Relaxed structures: P63mc MgTe(11-20) on P21/m Zn3Mo2O9(001)

1 cell of MgTe(11-20) on 1 of Zn3Mo2O9(001), with [0001] along [010]; the film is strained by −2.1% and −4.6% in the plane and +3.6% along its normal. The learned potential PET-MAD placed the film on the substrate, for up to three pairs of terminations. DFT then relaxed up to 6 Å on each side of the interface, with the rest of the substrate held and the rest of the film rigid, and the same atoms of each slab alone.

The interface (16 Mg, 12 Mo, 54 O, 16 Te and 18 Zn atoms), relaxed in r2SCAN+rVV10:
116
Lattice="7.0909 0 0 0 7.7214 0 0 0 53.76" pbc="T T F"
O 1.774 5.267 6.817
O 5.31 1.805 6.879
O 5.32 4.227 8.321
Mo 5.317 2.444 8.437
Mo 1.773 5.644 8.456
O 0.24 6.542 8.862
O 3.308 6.542 8.863
Zn 5.317 5.953 9.032
O 3.802 1.856 9.259
O 6.835 1.854 9.253
O 1.773 4.128 9.393
Zn 1.772 2.271 9.497
Zn 3.556 0.105 10.564
Zn 7.076 0.112 10.562
O 5.318 7.033 10.627
O 1.774 0.823 10.756
O 5.316 3.938 11.825
O 0.345 6.164 12.132
O 3.201 6.163 12.131
Zn 5.317 5.869 12.192
O 3.889 1.473 12.317
O 6.748 1.477 12.312
Zn 1.773 1.754 12.457
O 1.773 3.695 12.59
Mo 5.318 2.427 12.747
Mo 1.773 5.428 12.884
O 5.318 5.999 14.117
O 1.773 1.165 14.274
O 5.318 2.796 14.465
O 1.773 5.683 14.621
Mo 5.318 6.253 15.855
Mo 1.773 1.534 15.992
O 5.318 0.266 16.149
Zn 5.318 2.194 16.322
O 0.34 2.492 16.432
O 3.205 2.492 16.432
O 3.886 5.502 16.597
O 6.75 5.502 16.597
Zn 1.773 5.821 16.557
O 1.773 0.023 16.9
O 5.318 3.13 18.032
Zn 0 3.894 18.078
Zn 3.545 3.894 18.078
O 1.773 4.658 18.125
O 5.318 0.044 19.257
Zn 5.318 1.967 19.6
O 0.341 2.286 19.56
O 3.205 2.286 19.56
O 3.886 5.296 19.725
O 6.751 5.296 19.725
Zn 1.773 5.594 19.835
O 1.773 7.522 20.008
Mo 5.318 6.254 20.165
Mo 1.773 1.534 20.302
O 5.318 2.105 21.536
O 1.773 4.992 21.692
O 5.318 6.623 21.883
O 1.773 1.789 22.04
Mo 5.318 2.359 23.273
Mo 1.773 5.361 23.41
O 5.318 4.089 23.576
Zn 5.317 6.017 23.757
O 0.337 6.314 23.846
O 3.207 6.317 23.842
O 3.888 1.609 24.015
O 6.749 1.611 24.013
Zn 1.773 1.92 24.002
O 1.774 3.848 24.298
O 5.318 6.944 25.476
Zn 3.544 7.709 25.472
Zn 7.086 7.711 25.472
O 1.769 0.742 25.565
O 5.323 3.937 26.802
O 0.323 6.079 26.943
O 3.219 6.085 26.919
O 3.876 1.4 27.087
O 6.752 1.399 27.089
O 1.787 3.55 27.099
Zn 5.304 5.87 27.157
Zn 1.749 1.624 27.347
Mo 5.312 2.338 27.54
Mo 1.778 5.242 27.534
O 5.274 2.503 29.284
O 1.776 5.334 29.281
Te 5.269 6.296 29.893
Te 1.741 1.382 30.029
Mg 4.471 1.185 30.492
Mg 0.871 6.52 30.519
Mg 4.52 5.114 32.389
Mg 0.967 2.604 32.473
Te 5.315 2.484 32.748
Te 1.779 5.225 32.751
Te 1.729 1.386 34.901
Te 5.265 6.301 34.87
Mg 4.474 1.215 35.044
Mg 0.915 6.48 35.044
Te 5.312 2.522 37.325
Mg 0.968 2.551 37.324
Te 1.767 5.188 37.325
Mg 4.515 5.158 37.326
Te 1.767 1.327 39.685
Mg 4.515 1.297 39.686
Mg 0.968 6.412 39.684
Te 5.312 6.383 39.686
Te 5.312 2.522 42.046
Mg 0.968 2.551 42.045
Te 1.767 5.188 42.045
Mg 4.515 5.158 42.047
Te 1.799 1.356 44.391
Te 5.341 6.358 44.39
Mg 4.58 1.318 44.482
Mg 1.031 6.396 44.478
Mg 0.636 3.02 46.259
Mg 4.178 4.698 46.26
Te 5.228 2.313 46.977
Te 1.683 5.403 46.972

The strained slab of P63mc MgTe(11-20) alone (16 Mg and 16 Te atoms), relaxed in r2SCAN+rVV10:
32
Lattice="7.0909 0 0 0 7.7214 0 0 0 30.24" pbc="T T F"
Te 1.635 1.553 6.646
Te 5.182 6.175 6.645
Mg 4.119 0.824 7.385
Mg 0.578 6.902 7.382
Mg 0.974 2.575 9.123
Mg 4.522 5.148 9.119
Te 5.29 2.473 9.262
Te 1.746 5.25 9.259
Mg 4.481 1.269 11.626
Te 1.734 1.374 11.553
Te 5.277 6.346 11.552
Mg 0.933 6.452 11.624
Te 5.3 2.529 13.944
Mg 0.956 2.558 13.942
Te 1.755 5.195 13.943
Mg 4.503 5.165 13.944
Te 1.755 1.334 16.303
Mg 4.503 1.304 16.305
Mg 0.956 6.419 16.302
Te 5.3 6.39 16.304
Te 5.3 2.529 18.664
Mg 0.956 2.558 18.663
Te 1.755 5.195 18.663
Mg 4.503 5.165 18.665
Te 1.787 1.363 21.009
Te 5.329 6.364 21.008
Mg 4.568 1.325 21.1
Mg 1.019 6.403 21.096
Mg 0.624 3.027 22.877
Mg 4.166 4.705 22.878
Te 5.215 2.32 23.595
Te 1.671 5.41 23.59

The interface (16 Mg, 12 Mo, 54 O, 16 Te and 18 Zn atoms), relaxed in r2SCAN+rVV10:
116
Lattice="7.0909 0 0 0 7.7214 0 0 0 53.76" pbc="T T F"
O 5.319 0.203 7.255
O 0.253 2.396 7.608
O 3.292 2.394 7.601
O 3.792 5.528 7.606
O 6.844 5.529 7.609
Zn 5.316 2.044 7.787
O 1.771 7.71 7.835
Zn 1.771 5.798 7.948
Mo 5.317 6.35 8.05
Mo 1.773 1.704 8.242
O 5.31 2.271 9.679
O 1.778 5.024 9.706
O 5.315 6.626 9.791
O 1.776 1.819 10.002
Mo 5.319 2.496 11.408
Mo 1.774 5.426 11.418
O 5.325 4.222 11.706
Zn 5.318 6.159 11.686
O 0.344 6.393 11.831
O 3.205 6.393 11.832
Zn 1.773 1.985 11.95
O 3.878 1.727 12.103
O 6.761 1.722 12.095
O 1.773 3.917 12.318
O 5.318 7.024 13.45
Zn 0 0.067 13.496
Zn 3.545 0.067 13.496
O 1.773 0.83 13.542
O 5.318 3.938 14.674
Zn 5.318 5.861 15.017
O 0.341 6.18 14.977
O 3.205 6.18 14.977
O 3.886 1.468 15.143
O 6.751 1.468 15.143
Zn 1.773 1.767 15.252
O 1.773 3.695 15.426
Mo 5.318 2.427 15.583
Mo 1.773 5.428 15.72
O 5.318 5.999 16.953
O 1.773 1.165 17.11
O 5.318 2.796 17.301
O 1.773 5.683 17.457
Mo 5.318 6.253 18.691
Mo 1.773 1.534 18.828
O 5.318 0.266 18.985
Zn 5.318 2.194 19.158
O 0.34 2.492 19.268
O 3.205 2.492 19.268
O 3.886 5.502 19.433
O 6.75 5.502 19.433
Zn 1.773 5.821 19.393
O 1.773 0.023 19.736
O 5.318 3.13 20.868
Zn 0 3.894 20.915
Zn 3.545 3.894 20.915
O 1.773 4.658 20.961
O 5.318 0.044 22.093
Zn 5.318 1.967 22.436
O 0.341 2.286 22.396
O 3.205 2.286 22.396
O 3.886 5.296 22.561
O 6.751 5.296 22.561
Zn 1.773 5.594 22.671
O 1.773 7.522 22.845
Mo 5.318 6.254 23.002
Mo 1.773 1.534 23.138
O 5.202 2.277 24.345
O 1.824 4.998 24.602
O 5.335 6.646 24.71
O 1.806 1.843 24.851
Mo 5.252 2.486 26.083
Mo 1.83 5.379 26.317
O 5.214 4.222 26.407
O 6.75 1.696 26.642
Zn 5.389 6.199 26.642
Zn 1.794 1.926 26.714
O 0.374 6.271 26.68
O 3.215 6.45 26.673
O 3.884 1.632 26.829
O 1.866 3.851 27.293
O 5.378 7.166 28.371
Zn 3.311 7.699 28.388
Zn 6.833 0.744 28.515
O 1.7 1.196 28.487
Mg 1.734 3.059 29.362
Te 6.005 3.093 29.719
Mg 5.294 5.853 29.865
Te 2.514 5.783 30.05
Te 2.531 2.162 32.027
Mg 5.285 2.039 32.186
Te 6.142 7.114 32.176
Mg 1.819 7.239 32.288
Te 6.137 3.248 34.526
Mg 1.813 3.284 34.478
Te 2.597 5.937 34.585
Mg 5.352 5.895 34.553
Te 2.577 2.1 36.899
Mg 5.325 2.07 36.901
Mg 1.778 7.185 36.899
Te 6.122 7.156 36.9
Mg 1.778 3.325 39.259
Te 6.122 3.295 39.26
Mg 5.325 5.931 39.261
Te 2.577 5.961 39.259
Te 2.577 2.1 41.62
Mg 5.325 2.07 41.621
Mg 1.778 7.185 41.619
Te 6.122 7.156 41.62
Te 6.151 3.27 43.964
Te 2.609 5.99 43.966
Mg 1.841 3.309 44.052
Mg 5.39 5.952 44.057
Mg 4.988 1.611 45.835
Mg 1.446 7.654 45.833
Te 2.493 2.316 46.547
Te 6.038 6.947 46.552

The interface (16 Mg, 12 Mo, 54 O, 16 Te and 18 Zn atoms), relaxed in r2SCAN+rVV10:
116
Lattice="7.0909 0 0 0 7.7214 0 0 0 53.76" pbc="T T F"
O 5.316 3.381 7.101
O 1.771 4.559 7.177
Zn 3.543 3.959 7.258
Zn 7.089 3.959 7.259
O 5.312 0.161 8.228
Zn 5.316 2.074 8.532
O 0.332 2.291 8.531
O 3.212 2.291 8.533
O 3.875 5.458 8.743
O 6.758 5.463 8.738
Zn 1.77 5.648 8.78
O 1.772 7.57 8.935
Mo 5.315 6.405 9.171
Mo 1.772 1.564 9.273
O 5.317 2.199 10.499
O 1.774 5.049 10.66
O 5.317 6.798 10.881
O 1.771 1.802 11.007
Mo 5.318 2.426 12.233
Mo 1.773 5.428 12.37
O 5.318 4.16 12.527
Zn 5.318 6.088 12.701
O 0.34 6.386 12.81
O 3.205 6.386 12.81
Zn 1.773 1.994 12.936
O 3.886 1.674 12.975
O 6.75 1.674 12.975
O 1.773 3.917 13.279
O 5.318 7.024 14.411
Zn 0 0.067 14.457
Zn 3.545 0.067 14.457
O 1.773 0.83 14.503
O 5.318 3.938 15.635
O 0.341 6.18 15.938
O 3.205 6.18 15.938
Zn 5.318 5.861 15.978
O 3.886 1.468 16.103
O 6.751 1.468 16.103
Zn 1.773 1.767 16.213
O 1.773 3.695 16.387
Mo 5.318 2.427 16.544
Mo 1.773 5.428 16.68
O 5.318 5.999 17.914
O 1.773 1.165 18.07
O 5.318 2.796 18.262
O 1.773 5.683 18.418
Mo 5.318 6.253 19.652
Mo 1.773 1.534 19.788
O 5.318 0.266 19.945
Zn 5.318 2.194 20.119
O 0.34 2.492 20.229
O 3.205 2.492 20.229
O 3.886 5.502 20.394
O 6.75 5.502 20.394
Zn 1.773 5.821 20.354
O 1.773 0.023 20.697
O 5.318 3.13 21.829
Zn 0 3.894 21.875
Zn 3.545 3.894 21.875
O 1.773 4.658 21.922
O 5.318 0.044 23.054
O 3.112 2.224 23.174
Zn 5.302 1.956 23.364
O 6.68 5.301 23.382
O 0.286 2.322 23.541
Zn 1.751 5.6 23.625
O 3.848 5.344 23.715
O 1.668 7.518 23.84
Mo 5.345 6.279 23.992
Mo 1.778 1.53 24.112
O 4.955 2.046 25.253
O 1.352 4.892 25.404
O 5.655 6.691 25.681
O 2.092 1.789 25.821
Mo 5.35 2.399 26.92
Mo 1.814 5.348 27.035
O 3.196 6.419 26.973
O 5.451 4.138 27.119
O 6.912 1.729 27.291
Zn 5.172 6.031 27.441
Zn 1.807 1.993 27.727
O 2.276 3.898 27.911
O 0.478 6.118 27.978
O 4.142 1.703 28.08
Mg 0.403 6.458 29.906
Mg 4.083 1.193 29.963
Te 4.779 6.276 29.998
Te 1.355 1.268 30.178
Te 4.885 2.447 32.321
Te 1.299 5.246 32.28
Mg 0.53 2.631 32.415
Mg 4.033 5.048 32.367
Te 1.327 1.327 34.72
Mg 4.082 1.26 34.697
Te 4.86 6.331 34.684
Mg 0.528 6.404 34.682
Mg 0.512 2.541 37.058
Te 4.856 2.512 37.059
Mg 4.059 5.147 37.06
Te 1.311 5.177 37.059
Te 1.311 1.317 39.419
Mg 4.059 1.287 39.42
Mg 0.512 6.402 39.419
Te 4.856 6.372 39.42
Mg 0.512 2.541 41.779
Te 4.856 2.512 41.78
Mg 4.059 5.147 41.781
Te 1.311 5.177 41.779
Te 1.343 1.346 44.125
Te 4.886 6.347 44.124
Mg 4.125 1.307 44.216
Mg 0.575 6.386 44.212
Mg 0.18 3.009 45.993
Mg 3.722 4.688 45.994
Te 4.772 2.303 46.711
Te 1.227 5.393 46.706
